Relaxed point defects in Sr2BiVO6 (Cmc21)

Each is one defect in a periodic cell, named by the atoms that it adds and removes. Nearby atoms may have rearranged, and its site needn't be the most stable one. Unless it was free, the lattice is the bulk crystal's, which may come from another functional.

O in place of one V atom (Bi6O37Sr12V5, charge -5), loosely relaxed in r2SCAN:
60
Lattice="-4.7059 6.1489 -5.715 -4.7059 -6.1489 -5.715 -9.4117 0 5.715" pbc="T T T"
O -9.199 -0.45 -10.393
O -10.644 1.171 -8.788
Sr -7.561 -1.252 -8.679
O -6.096 0.117 -7.245
O -12.713 -0.142 -7.131
O -15.437 0.009 -7.098
O -9.273 -0.63 -6.734
O -8.988 2.998 -6.595
O -7.882 -3.004 -6.544
O -5.896 3.106 -6.385
Sr -10.957 1.463 -6.309
V -9.281 -2.207 -5.988
Bi -14.087 -0.922 -5.633
Sr -7.412 1.404 -5.622
Sr -6.429 -5.063 -5.529
O -9.331 -2.145 -4.272
O -15.408 0.237 -4.272
O -12.728 0.183 -4.3
O -6.016 -0.192 -4.195
O -4.55 3.3 -4.122
O -9.591 0.765 -3.901
O -12.642 -2.925 -3.742
O -10.718 3.292 -3.696
O -7.899 2.864 -3.521
O -6.992 -3.939 -3.27
V -14.034 -3.739 -3.148
V -9.463 2.297 -3.1
Sr -6.399 4.799 -2.963
Bi -9.328 -5.16 -2.869
Sr -11.151 -1.091 -2.899
Sr -7.428 -1.613 -2.773
Bi -4.778 1.012 -2.76
Bi -14.07 1.127 -2.732
Sr -2.304 -1.832 -2.583
O -6.266 -0.007 -1.455
O -14.105 -3.867 -1.439
O -12.645 0.083 -1.371
O -9.57 2.201 -1.383
O -3.497 -0.1 -1.323
O -10.727 -2.983 -1.064
O -9.377 -0.636 -0.962
O -5.975 3.174 -0.904
O -12.497 3.57 -0.759
O -7.946 -2.901 -0.63
V -9.459 -2.194 -0.219
Sr -7.571 1.437 -0.062
V -13.997 4.136 -0.088
Sr -12.3 -4.728 0.04
Bi -4.903 -1.199 0.035
Bi -13.886 -1.201 0.202
Sr -11.401 1.556 0.168
O -12.945 -2.806 1.277
O -9.667 -2.181 1.487
O -3.45 -0.265 1.456
O -6.238 0.293 1.534
O -12.723 0.055 1.551
O -9.331 0.906 1.745
O -10.716 3.211 1.948
Sr -7.723 -1.155 2.854
O -9.676 -0.764 4.359

O in place of one V atom (Bi6O37Sr12V5, charge +2, atomic moments summing to 0.9 μB), loosely relaxed in r2SCAN:
60
Lattice="-4.7059 6.1489 -5.715 -4.7059 -6.1489 -5.715 -9.4117 0 5.715" pbc="T T T"
O -9.548 0.558 -9.547
Sr -7.486 -1.428 -8.618
O -10.134 1.425 -8.633
O -12.738 -0.063 -7.09
O -15.489 0.027 -7.119
O -5.935 -0.288 -7.007
O -7.936 -3.102 -6.702
O -9.233 -0.653 -6.683
O -6.058 2.828 -6.688
O -9.269 3.256 -6.497
V -9.251 -2.254 -5.986
Sr -6.471 -4.984 -5.922
Sr -11.203 1.454 -5.763
Bi -14.143 -0.937 -5.581
Sr -7.621 1.246 -5.635
O -3.961 -2.566 -4.656
O -9.174 -2.242 -4.269
O -4.676 3.785 -4.318
O -6.023 -0.144 -4.177
O -15.515 0.237 -4.172
O -12.767 0.21 -4.245
O -12.644 -2.946 -3.883
O -10.464 3.521 -3.913
O -9.668 0.863 -3.818
O -7.748 2.748 -3.607
O -6.472 -4.025 -3.467
V -13.997 -3.779 -3.222
V -9.354 2.417 -3.128
Sr -11.11 -1.23 -2.948
Bi -9.375 -5.17 -2.757
Sr -2.368 -1.792 -2.75
Sr -6.517 4.701 -2.799
Sr -7.326 -1.711 -2.725
Bi -14.074 1.046 -2.72
Bi -4.795 1.044 -2.662
O -14.065 -3.844 -1.509
O -9.463 2.466 -1.418
O -12.668 -0.153 -1.319
O -6.13 -0.167 -1.32
O -3.51 -0.128 -1.346
O -10.704 -2.994 -1.123
O -12.731 3.126 -1.042
O -9.417 -0.613 -0.888
O -5.972 3.155 -0.874
O -7.991 -2.932 -0.682
V -14.158 3.765 -0.33
V -9.48 -2.2 -0.219
Sr -7.577 1.438 -0.078
Sr -12.22 -4.546 -0.023
Sr -11.169 1.379 0.028
Bi -4.834 -1.084 0.134
Bi -13.955 -0.858 0.183
O -3.405 -0.263 1.444
O -6.063 0.096 1.408
O -9.751 -2.313 1.494
O -12.759 0.223 1.558
O -9.206 0.801 1.791
O -10.706 3.088 1.808
Sr -7.733 -1.218 2.82
O -9.652 -0.809 4.699

O in place of one V atom (Bi6O37Sr12V5, charge -2, atomic moments summing to 0.9 μB), loosely relaxed in r2SCAN:
60
Lattice="-4.7059 6.1489 -5.715 -4.7059 -6.1489 -5.715 -9.4117 0 5.715" pbc="T T T"
O -9.61 0.406 -9.613
Sr -7.512 -1.268 -8.611
O -10.169 1.294 -8.573
O -6.121 0.091 -7.217
O -15.441 0.006 -7.149
O -12.723 -0.045 -7.124
O -7.892 -2.995 -6.629
O -9.263 -0.61 -6.613
O -6.037 3.06 -6.629
O -9.272 3.059 -6.54
V -9.261 -2.215 -5.953
Sr -11.15 1.438 -5.862
Sr -6.516 -4.98 -5.782
Sr -7.555 1.317 -5.672
Bi -14.099 -0.952 -5.633
O -15.447 0.159 -4.296
O -12.724 0.153 -4.319
O -4.626 3.729 -4.27
O -9.214 -2.237 -4.233
O -6.091 -0.121 -4.172
O -12.673 -2.972 -3.822
O -9.624 0.788 -3.837
O -10.678 3.312 -3.757
O -7.866 2.885 -3.628
O -6.535 -4.042 -3.432
V -14.06 -3.78 -3.2
V -9.413 2.342 -3.109
Sr -11.139 -1.195 -2.923
Bi -9.346 -5.145 -2.826
Sr -7.228 -1.793 -2.789
Bi -4.809 0.983 -2.789
Sr -6.478 4.834 -2.846
Bi -14.084 1.069 -2.735
O -14.131 -3.833 -1.488
O -12.701 -0.068 -1.421
O -6.165 -0.116 -1.387
O -3.48 -0.123 -1.404
O -9.465 2.32 -1.391
O -10.713 -3.014 -1.058
O -12.676 3.158 -0.988
O -9.493 -0.591 -0.877
O -5.979 3.197 -0.859
O -14.114 5.485 -0.863
O -7.965 -2.872 -0.673
V -14.071 3.857 -0.271
V -9.478 -2.182 -0.212
Sr -7.553 1.42 -0.061
Sr -12.314 -4.676 0.027
Sr -11.249 1.313 0.036
Bi -13.994 -1.187 0.132
Bi -4.825 -1.118 0.076
O -12.969 -2.754 1.206
O -3.392 -0.157 1.433
O -9.648 -2.205 1.507
O -12.801 0.109 1.487
O -6.124 0.158 1.462
O -9.271 0.802 1.81
O -10.766 3.094 1.845
Sr -7.669 -1.205 2.838
Sr -11.735 -1.767 2.881

O in place of one V atom (Bi6O37Sr12V5, charge -4, atomic moments summing to 0.9 μB), loosely relaxed in r2SCAN:
60
Lattice="-4.7059 6.1489 -5.715 -4.7059 -6.1489 -5.715 -9.4117 0 5.715" pbc="T T T"
O -9.295 -0.388 -10.321
Sr -7.565 -1.264 -8.653
O -6.147 0.143 -7.235
O -12.688 -0.135 -7.104
O -15.396 -0.026 -7.091
O -9.358 -0.657 -6.745
O -7.942 -3.035 -6.624
O -9.168 2.876 -6.507
O -5.995 3.298 -6.4
V -9.34 -2.249 -6.028
Sr -11.049 1.41 -5.94
Sr -6.44 -5.089 -5.733
Bi -14.055 -0.956 -5.609
Sr -7.393 1.482 -5.629
Bi -4.514 -1.221 -5.477
O -9.389 -2.228 -4.31
O -15.387 0.215 -4.275
O -12.687 0.153 -4.268
O -6.04 -0.081 -4.15
O -4.613 3.317 -4.125
O -12.646 -2.982 -3.797
O -9.446 0.656 -3.752
O -6.598 -3.539 -3.699
O -10.825 3.058 -3.699
O -7.988 2.964 -3.553
V -14.051 -3.752 -3.169
V -9.459 2.246 -3.052
Sr -6.423 4.809 -2.953
O -6.191 -4.617 -2.936
Sr -11.184 -1.2 -2.86
Bi -9.345 -5.161 -2.823
Sr -7.562 -1.403 -2.8
Bi -4.764 1.011 -2.726
Bi -14.074 1.068 -2.707
O -14.104 -3.803 -1.455
O -3.444 -0.196 -1.365
O -6.19 -0.096 -1.359
O -12.684 -0.024 -1.345
O -9.53 2.224 -1.331
O -10.724 -3.046 -1.069
O -9.366 -0.696 -0.968
O -6.021 3.121 -0.958
O -7.969 -3.002 -0.833
O -12.553 3.555 -0.713
V -9.419 -2.275 -0.268
V -14.035 4.193 -0.051
Sr -12.311 -4.765 0.017
Bi -4.801 -1.239 0.047
Sr -7.554 1.38 -0.003
Sr -11.427 1.549 0.14
O -12.817 -2.748 1.224
O -9.508 -2.274 1.452
O -3.363 -0.106 1.47
O -12.744 0.084 1.542
O -6.189 0.24 1.594
O -9.385 0.867 1.763
O -10.717 3.214 1.914
Sr -7.655 -1.238 2.889
Sr -11.499 -1.671 2.957
O -9.547 -0.65 4.378

O in place of one Bi atom (Bi5O37Sr12V6, charge +1, atomic moments summing to 1.7 μB), loosely relaxed in r2SCAN:
60
Lattice="-4.7059 6.1489 -5.715 -4.7059 -6.1489 -5.715 -9.4117 0 5.715" pbc="T T T"
O -9.421 0.665 -9.462
Sr -7.537 -1.307 -8.573
O -6.206 0.217 -7.288
O -15.472 -0.092 -7.136
O -12.772 -0.078 -7.142
O -9.4 2.334 -7.082
O -8.107 -3.14 -6.72
O -9.444 -0.728 -6.633
O -6.174 3.292 -6.607
V -9.446 -2.313 -5.981
Sr -7.536 1.427 -5.77
Sr -6.48 -4.766 -5.657
Bi -14.116 -1.091 -5.692
Sr -11.227 1.291 -5.722
O -4.717 -0.302 -4.988
O -9.41 -2.355 -4.272
O -15.418 0.007 -4.331
O -12.765 -0.045 -4.328
O -5.828 0.041 -4.279
O -3.61 0.062 -4.282
O -4.678 3.804 -4.238
O -10.75 2.982 -3.854
O -12.795 -3.224 -3.843
O -9.237 0.664 -3.809
O -7.982 3.079 -3.818
O -6.119 -3.156 -3.728
O -3.288 -3.152 -3.748
V -9.349 2.263 -3.158
V -4.694 -3.873 -3.093
Sr -12.261 4.743 -2.857
Sr -6.53 4.854 -2.885
Bi -9.432 -5.139 -2.753
Sr -11.329 -1.47 -2.826
Sr -7.549 -1.402 -2.819
Bi -14.075 0.898 -2.783
Bi -4.702 1.32 -2.358
O -12.594 0.107 -1.571
O -14.136 -3.898 -1.443
O -6.056 0.002 -1.394
O -3.325 0.039 -1.394
O -9.396 2.312 -1.436
O -10.724 -3.124 -0.992
O -6.104 3.022 -0.963
O -12.795 3.107 -0.985
O -7.966 -3.051 -0.937
O -9.39 -0.735 -0.889
O -14.047 5.523 -0.864
V -9.38 -2.346 -0.257
V -14.122 3.916 -0.246
Sr -11.282 1.371 -0.092
Sr -12.273 -4.783 0.004
Sr -7.665 1.239 0.039
Bi -4.683 -1.07 0.149
O -3.354 0.051 1.441
O -9.42 -2.437 1.47
O -6.051 -0.004 1.451
O -9.554 0.592 1.917
O -10.886 2.98 1.917
V -9.494 2.207 2.572
Sr -11.27 -1.377 2.858

O in place of one Bi atom (Bi5O37Sr12V6, charge -1), loosely relaxed in r2SCAN:
60
Lattice="-4.7059 6.1489 -5.715 -4.7059 -6.1489 -5.715 -9.4117 0 5.715" pbc="T T T"
O -9.413 0.647 -9.442
Sr -7.518 -1.39 -8.499
O -12.778 -0.088 -7.099
O -9.479 2.338 -7.09
O -15.478 -0.038 -7.049
O -6.124 -0.032 -6.865
O -8.144 -3.152 -6.748
O -9.395 -0.704 -6.633
O -6.145 3.209 -6.576
V -9.459 -2.314 -5.998
Sr -6.525 -4.768 -5.712
Sr -11.287 1.326 -5.711
Sr -7.667 1.507 -5.691
Bi -14.152 -1.036 -5.556
O -5.636 -0.68 -5.647
O -6.138 0.044 -4.477
O -9.395 -2.373 -4.281
O -12.783 0.093 -4.294
O -4.651 3.842 -4.228
O -15.474 0.022 -4.121
O -6.128 -3.191 -3.779
O -12.683 -3.142 -3.835
O -9.413 0.7 -3.799
O -10.868 3.024 -3.772
O -8.081 3.073 -3.761
O -3.287 -3.178 -3.696
V -14.064 -3.904 -3.142
V -4.722 -3.889 -3.099
V -9.469 2.286 -3.099
Sr -7.528 -1.392 -2.92
Sr -6.553 4.821 -2.854
Sr -11.262 -1.362 -2.849
Bi -4.582 1.054 -2.76
Sr -12.294 4.878 -2.83
Bi -9.4 -5.11 -2.73
Bi -13.977 1.053 -2.685
O -12.57 0.085 -1.557
O -14.051 -3.908 -1.431
O -6.051 -0.142 -1.446
O -9.455 2.318 -1.388
O -3.352 -0.045 -1.294
O -7.977 -3.05 -0.979
O -10.741 -3.045 -0.965
O -9.333 -0.694 -0.961
O -12.772 3.151 -0.973
O -6.202 3.167 -0.9
O -14.11 5.521 -0.87
V -9.358 -2.285 -0.291
V -14.122 3.917 -0.235
Sr -11.337 1.311 0.029
Sr -7.592 1.281 -0.045
Sr -12.226 -4.753 0.085
Bi -4.709 -1.033 0.11
O -9.37 -2.324 1.432
O -6.052 0.081 1.469
O -3.345 0.079 1.495
O -12.572 0.26 1.713
O -9.337 0.642 1.908
O -10.751 3.028 1.932
Sr -11.275 -1.337 2.842

O in place of one Bi atom (Bi5O37Sr12V6, charge -3), loosely relaxed in r2SCAN:
60
Lattice="-4.7059 6.1489 -5.715 -4.7059 -6.1489 -5.715 -9.4117 0 5.715" pbc="T T T"
O -9.344 0.562 -9.506
Sr -7.448 -1.396 -8.586
O -6.193 0.075 -7.297
O -12.749 -0.11 -7.186
O -15.45 -0.012 -7.174
O -9.398 2.215 -7.105
O -8.006 -3.148 -6.695
O -9.352 -0.751 -6.706
O -6.068 3.138 -6.621
V -9.359 -2.325 -6.012
Sr -6.438 -4.866 -5.751
Bi -14.148 -1.116 -5.678
Sr -11.308 1.291 -5.737
Sr -7.479 1.259 -5.721
O -15.496 -0.057 -4.388
O -12.797 -0.07 -4.392
O -9.306 -2.305 -4.296
O -4.668 3.809 -4.262
O -5.951 0.053 -4.114
O -12.566 -3.21 -3.895
O -9.693 0.712 -3.907
O -8.241 3.142 -3.874
O -6.076 -3.306 -3.773
O -10.959 3.079 -3.813
O -3.249 -3.245 -3.744
O -7.002 0.896 -3.416
V -9.565 2.277 -3.196
V -4.655 -3.995 -3.113
Sr -7.409 -1.446 -2.868
Sr -11.248 -1.298 -2.93
Sr -6.562 4.693 -2.875
Bi -9.355 -5.107 -2.809
Bi -14.112 0.97 -2.732
Bi -4.522 0.963 -2.664
O -12.581 0.099 -1.616
O -14.002 -3.957 -1.525
O -9.463 2.272 -1.477
O -5.916 -0.314 -1.31
O -3.23 -0.218 -1.263
O -8 -3.09 -0.981
O -10.772 -3.007 -1
O -9.293 -0.695 -1.028
O -12.684 3.201 -0.956
O -6.092 3.11 -0.905
V -9.372 -2.276 -0.339
V -14.086 3.897 -0.266
Sr -7.514 1.211 -0.214
Sr -12.202 -4.776 -0.003
Sr -11.325 1.28 -0.036
Bi -4.606 -1.161 0.167
O -9.39 -2.273 1.374
O -5.983 0.072 1.436
O -3.264 0.073 1.476
O -12.454 0.282 1.742
O -9.255 0.613 1.805
O -10.639 3.017 1.82
V -9.268 2.212 2.476
Sr -11.265 -1.408 2.817
Sr -7.595 -1.235 2.824
O -9.401 -0.642 4.801

O in place of one Bi atom (Bi5O37Sr12V6, charge -5), loosely relaxed in r2SCAN:
60
Lattice="-4.7059 6.1489 -5.715 -4.7059 -6.1489 -5.715 -9.4117 0 5.715" pbc="T T T"
O -9.589 0.686 -9.607
Sr -7.356 -1.855 -8.499
O -6.369 -0.013 -7.373
O -15.507 -0.123 -7.205
O -12.703 -0.008 -7.245
O -9.522 2.236 -7.152
O -9.641 -0.653 -6.599
O -6.158 3.236 -6.618
O -8.185 -2.942 -6.288
V -9.669 -2.218 -5.869
Sr -6.615 -4.785 -5.803
Sr -7.534 1.289 -5.825
Sr -11.331 1.161 -5.664
Bi -14.156 -1.397 -5.591
O -15.538 -0.265 -4.366
O -12.845 -0.223 -4.321
O -4.651 3.855 -4.288
O -12.928 -3.215 -4.221
O -9.787 -2.183 -4.151
O -6.34 0.35 -4.069
O -9.353 0.741 -3.97
O -6.124 -3.082 -3.816
O -10.89 2.98 -3.834
O -8.101 3.163 -3.827
O -3.269 -3.267 -3.724
V -4.766 -3.895 -3.159
V -9.44 2.276 -3.217
Sr -7.643 -1.29 -2.991
Bi -4.716 0.953 -2.886
Sr -12.305 4.837 -2.911
Sr -6.531 4.878 -2.92
Bi -9.432 -5.165 -2.762
Bi -14.265 0.865 -2.814
Sr -11.791 -1.846 -2.642
O -13.43 -3.672 -1.722
O -12.783 0.023 -1.619
O -9.462 2.172 -1.508
O -6.097 -0.24 -1.395
O -3.396 -0.247 -1.344
O -9.484 -0.765 -0.978
O -12.797 3.141 -1.03
O -6.245 3.115 -0.959
O -10.67 -3.266 -0.867
O -7.912 -3.019 -0.925
V -9.35 -2.344 -0.289
V -14.127 3.924 -0.295
Sr -11.442 1.195 -0.126
Sr -7.643 1.207 -0.081
Sr -12.259 -4.966 0.033
Bi -4.749 -1.136 0.065
O -10.665 3.122 1.309
O -9.389 -2.34 1.426
O -6.089 0.026 1.416
O -3.394 0.057 1.395
O -12.754 0.084 1.506
O -9.341 0.492 1.833
V -9.578 2.098 2.493
Sr -11.301 -1.232 2.777
O -11.147 1.905 3.31
O -9.385 -0.608 4.786

O in place of one Bi atom (Bi5O37Sr12V6, charge +2, atomic moments summing to 0.9 μB), loosely relaxed in r2SCAN:
60
Lattice="-4.7059 6.1489 -5.715 -4.7059 -6.1489 -5.715 -9.4117 0 5.715" pbc="T T T"
O -9.382 0.655 -9.5
Sr -7.503 -1.183 -8.556
O -6.189 0.593 -7.366
O -15.432 -0.216 -7.126
O -12.721 -0.106 -7.133
O -9.34 2.354 -7.122
O -8.1 -3.088 -6.768
O -9.411 -0.686 -6.623
O -6.447 3.612 -6.382
V -9.429 -2.284 -5.987
Sr -11.138 1.296 -5.764
Sr -6.525 -4.708 -5.655
Bi -14.035 -1.067 -5.667
Sr -7.558 1.495 -5.689
O -4.763 -0.361 -4.972
O -4.511 3.75 -4.355
O -9.377 -2.365 -4.278
O -5.878 0.011 -4.309
O -3.664 0.046 -4.283
O -12.684 0.116 -4.282
O -15.285 0.152 -4.305
O -12.778 -3.216 -3.812
O -3.295 -3.128 -3.831
O -10.748 2.929 -3.836
O -6.107 -3.161 -3.723
O -9.221 0.625 -3.693
O -7.988 3.043 -3.698
V -4.662 -3.872 -3.13
V -9.374 2.234 -3.074
Sr -12.247 4.677 -2.9
Sr -6.481 4.842 -2.945
Bi -9.425 -5.187 -2.762
Sr -11.266 -1.49 -2.789
Sr -7.543 -1.429 -2.776
Bi -13.964 0.966 -2.78
Bi -4.724 1.354 -2.362
O -12.616 0.057 -1.562
O -14.165 -3.898 -1.449
O -6.055 0.016 -1.383
O -3.329 0.083 -1.412
O -9.501 2.32 -1.347
O -13.246 2.773 -1.345
O -10.679 -3.225 -1.019
O -6.089 3.053 -0.966
O -13.87 5.427 -0.961
O -7.946 -3.108 -0.92
O -9.397 -0.841 -0.725
V -14.214 3.878 -0.329
V -9.368 -2.482 -0.203
Sr -12.277 -4.824 -0.036
Sr -11.4 1.426 -0.037
Bi -4.651 -1.056 0.12
Sr -7.677 1.255 0.051
O -6.055 -0.035 1.448
O -3.345 0.045 1.442
O -9.424 -2.735 1.549
O -9.647 0.642 1.886
O -10.864 3.092 1.899
V -9.512 2.247 2.564
Sr -11.303 -1.36 2.802

O in place of one Bi atom (Bi5O37Sr12V6, charge -4, atomic moments summing to 0.9 μB), loosely relaxed in r2SCAN:
60
Lattice="-4.7059 6.1489 -5.715 -4.7059 -6.1489 -5.715 -9.4117 0 5.715" pbc="T T T"
O -9.599 0.654 -9.601
Sr -7.384 -1.751 -8.491
O -6.338 0.023 -7.343
O -12.792 -0.194 -7.161
O -15.501 -0.214 -7.143
O -9.542 2.215 -7.149
O -9.657 -0.662 -6.592
O -6.181 3.25 -6.617
O -8.169 -2.935 -6.327
V -9.653 -2.235 -5.872
Sr -6.611 -4.772 -5.84
Sr -7.537 1.304 -5.797
Sr -11.317 1.156 -5.652
Bi -14.191 -1.305 -5.576
O -12.944 -3.164 -4.285
O -15.532 -0.181 -4.333
O -12.855 -0.219 -4.328
O -4.646 3.861 -4.297
O -9.767 -2.239 -4.152
O -6.331 0.344 -4.046
O -9.373 0.741 -3.933
O -10.896 2.99 -3.852
O -6.143 -3.116 -3.822
O -8.115 3.161 -3.848
O -3.306 -3.279 -3.739
V -4.788 -3.925 -3.155
V -9.454 2.294 -3.211
Sr -7.634 -1.315 -2.987
Bi -4.718 0.961 -2.873
Sr -12.323 4.816 -2.917
Sr -6.528 4.826 -2.926
Bi -14.242 0.928 -2.765
Bi -9.435 -5.219 -2.731
Sr -11.751 -1.84 -2.647
O -13.389 -3.721 -1.754
O -12.755 0.008 -1.644
O -9.461 2.236 -1.494
O -6.079 -0.258 -1.372
O -3.365 -0.226 -1.326
O -9.466 -0.802 -0.995
O -12.823 3.131 -1.041
O -6.218 3.086 -0.964
O -10.676 -3.294 -0.876
O -7.925 -3.083 -0.935
V -9.35 -2.38 -0.296
V -14.142 3.928 -0.303
Sr -11.446 1.183 -0.132
Sr -7.63 1.202 -0.123
Sr -12.289 -4.959 0.057
Bi -4.721 -1.118 0.076
O -10.67 3.189 1.267
O -9.401 -2.341 1.419
O -3.37 0.095 1.437
O -12.759 0.096 1.536
O -6.077 0.055 1.455
O -9.316 0.533 1.812
V -9.504 2.136 2.453
Sr -11.347 -1.307 2.753
O -11.119 2.06 3.218
O -9.391 -0.605 4.763

Sr in place of one O atom (Bi6O35Sr13V6, charge +2), loosely relaxed in r2SCAN:
60
Lattice="-4.7059 6.1489 -5.715 -4.7059 -6.1489 -5.715 -9.4117 0 5.715" pbc="T T T"
O -9.335 0.298 -9.53
V -9.309 1.847 -8.849
Sr -7.556 -1.355 -8.553
O -15.377 -0.05 -7.093
O -6.105 0.022 -7.092
O -9.334 2.108 -7.144
O -12.704 -0.027 -7.022
O -6.209 3.339 -6.735
O -7.973 -2.967 -6.582
O -9.513 -0.727 -6.594
V -9.442 -2.31 -5.956
Sr -6.506 -4.745 -5.753
Bi -4.755 -0.974 -5.711
Sr -11.23 1.367 -5.65
Bi -14.069 -1.036 -5.575
Sr -7.447 1.488 -5.613
O -4.73 3.716 -4.32
O -9.553 -2.36 -4.241
O -15.464 0.045 -4.238
O -6.033 -0.015 -4.173
O -12.771 0.106 -4.186
O -3.375 -0.099 -4.04
O -5.954 -3.399 -3.752
O -12.788 -3.066 -3.849
O -9.376 0.738 -3.786
O -10.802 3.057 -3.807
O -3.233 -3.416 -3.704
O -8.039 3.125 -3.743
V -14.133 -3.838 -3.124
V -9.425 2.336 -3.097
Sr -7.886 -1.109 -2.951
Sr -11.375 -1.354 -2.783
Bi -14.167 1.114 -2.808
Sr -12.125 4.838 -2.842
Sr -6.538 4.812 -2.805
Bi -9.302 -4.96 -2.583
Sr -4.713 -1.664 -2.56
Bi -4.829 1.317 -2.582
O -6.211 -0.031 -1.46
O -14.08 -3.737 -1.406
O -9.494 2.354 -1.377
O -12.823 0.032 -1.346
O -7.95 -2.962 -1.11
O -6.024 2.977 -1.025
O -12.826 3.138 -1.034
O -10.715 -3.074 -0.937
O -9.451 -0.661 -0.912
V -9.318 -2.279 -0.32
V -14.16 3.939 -0.31
Sr -12.224 -4.865 -0.072
Sr -7.646 1.356 0.014
Sr -11.38 1.418 0.057
Bi -4.613 -0.699 0.276
O -9.197 -2.372 1.398
O -5.984 0.289 1.518
O -3.219 0.24 1.6
O -10.851 3.015 1.95
O -9.41 0.691 1.952
Sr -10.896 -1.267 2.675
O -9.375 -0.581 4.788

Sr in place of one O atom (Bi6O35Sr13V6, charge +4), loosely relaxed in r2SCAN:
60
Lattice="-4.7059 6.1489 -5.715 -4.7059 -6.1489 -5.715 -9.4117 0 5.715" pbc="T T T"
O -9.216 0.734 -9.58
Sr -7.641 -1.219 -8.652
O -9.332 2.399 -7.189
O -12.829 -0.024 -7.118
O -15.552 0.025 -7.031
O -8.158 -3.033 -6.788
O -9.357 -0.577 -6.617
O -6.064 2.721 -6.532
Sr -6.66 -4.807 -5.965
V -9.459 -2.204 -6.014
Bi -4.858 -1.268 -5.757
Sr -11.161 1.186 -5.713
Sr -7.601 1.063 -5.642
Bi -14.131 -0.955 -5.541
O -9.4 -2.275 -4.293
O -5.792 0.02 -4.257
O -15.456 0.336 -4.265
O -4.755 3.822 -4.266
O -12.762 0.097 -4.097
O -8.158 2.982 -3.984
O -6.151 -3.249 -3.901
O -12.66 -2.992 -3.767
O -3.387 -2.842 -3.79
O -9.487 0.639 -3.671
O -10.908 3.045 -3.67
V -4.708 -3.849 -3.207
V -14.08 -3.718 -3.171
V -9.465 2.277 -3.115
Sr -6.739 4.79 -2.996
Sr -7.443 -1.383 -2.888
Bi -14.161 1.19 -2.839
Sr -11.171 -1.248 -2.724
Bi -4.871 1.283 -2.696
Bi -9.548 -4.988 -2.573
O -3.034 0.328 -2.603
O -15.315 -0.173 -1.515
O -14.093 -3.761 -1.443
Sr -3.005 -1.782 -1.4
O -9.331 2.423 -1.405
O -5.902 -0.04 -1.318
O -10.473 -3.221 -1.161
O -7.71 -3.089 -1.011
O -12.79 3.326 -1.002
O -6.19 3.291 -0.985
O -9.224 -0.817 -0.79
O -12.432 -0.291 -0.508
V -9.133 -2.459 -0.333
V -14.26 3.8 -0.263
Sr -11.263 1.851 -0.069
Sr -12.226 -4.581 0.004
Sr -7.526 1.499 0.007
Bi -5.318 -1.22 0.461
O -3.414 -0.375 0.783
O -9.309 -2.613 1.388
Sr -11.139 -0.924 1.495
O -6.243 0.181 1.667
O -9.413 0.862 1.776
O -10.7 3.296 1.86
Sr -7.814 -1.174 2.963
O -9.984 -0.846 4.712

Sr in place of one O atom (Bi6O35Sr13V6, charge -2), loosely relaxed in r2SCAN:
60
Lattice="-4.7059 6.1489 -5.715 -4.7059 -6.1489 -5.715 -9.4117 0 5.715" pbc="T T T"
O -9.605 0.732 -9.478
Sr -7.458 -1.417 -8.426
O -6.099 0.111 -7.153
O -15.424 -0.145 -7.013
O -12.737 -0.107 -6.99
O -9.402 2.366 -7.03
O -6.058 3.216 -6.85
O -9.444 -0.607 -6.557
O -8.002 -2.93 -6.44
V -9.461 -2.201 -5.875
Sr -11.236 1.319 -5.668
Sr -7.472 1.503 -5.658
Sr -6.648 -4.763 -5.586
Bi -14.067 -1.113 -5.567
O -6.001 -0.105 -4.37
O -4.485 4.399 -4.317
O -9.521 -2.29 -4.155
O -15.449 -0.01 -4.219
O -12.75 0.031 -4.223
O -8.021 -5.896 -4.011
Bi -4.925 2.077 -3.872
O -9.246 0.644 -3.764
O -12.691 -3.194 -3.71
O -5.9 -2.897 -3.705
O -8.325 3.247 -3.696
O -3.154 -3.309 -3.603
O -11.008 2.709 -3.587
V -4.654 -3.896 -3.036
V -9.488 2.191 -3
Sr -7.712 -1.229 -2.89
Sr -12.099 4.795 -2.88
Sr -11.343 -1.382 -2.768
Bi -14.141 1.124 -2.828
Sr -6.552 4.819 -2.824
Bi -9.388 -5.011 -2.576
Sr -4.518 -0.861 -2.639
O -12.837 0.02 -1.474
O -14.166 -3.932 -1.384
O -9.451 2.195 -1.274
O -6.291 -0.431 -1.15
O -8.065 -3.138 -1.109
O -12.66 3.127 -1.07
O -9.505 -0.799 -0.996
O -10.821 -3.176 -0.846
O -6.158 3.233 -0.806
V -9.388 -2.379 -0.327
V -14.044 3.819 -0.331
Bi -14.143 -1.119 -0.129
Sr -12.357 -5.036 0.044
Sr -7.489 1.318 -0.023
Sr -11.413 1.312 0.1
Bi -4.765 -1.049 0.421
O -12.483 -0.597 1.165
O -9.163 -2.418 1.382
O -6.056 0.348 1.64
O -9.423 0.614 1.883
O -10.731 3.023 1.934
V -9.395 2.194 2.606
Sr -10.852 -1.398 2.686
O -9.3 -0.684 4.658
